Relaxed structures: Fr2Tl2I3Br

In Fr2Tl2I3Br, a fraction x of the Tl atoms was replaced by In. Every composition used one cell of 8 atoms with 2 of these sites, and the atoms and the lattice relaxed.

Fr2Tl2I3Br (Pm), relaxed in PBEsol:
{"group": "Pm", "cell": {"a": 8.815, "b": 5.088, "c": 8.905, "beta": 109.24}, "sites": [["Br", "1b", 0.744, 0.5, 0.7258], ["Fr", "1a", 0.9907, 0, 0.9887], ["Fr", "1b", 0.5031, 0.5, 0.9905], ["I", "1a", 0.2363, 0, 0.7128], ["I", "1a", 0.7587, 0, 0.2812], ["I", "1b", 0.2647, 0.5, 0.2872], ["Tl", "1a", 0.5112, 0, 0.5096], ["Tl", "1b", 0.9912, 0.5, 0.5043]]}
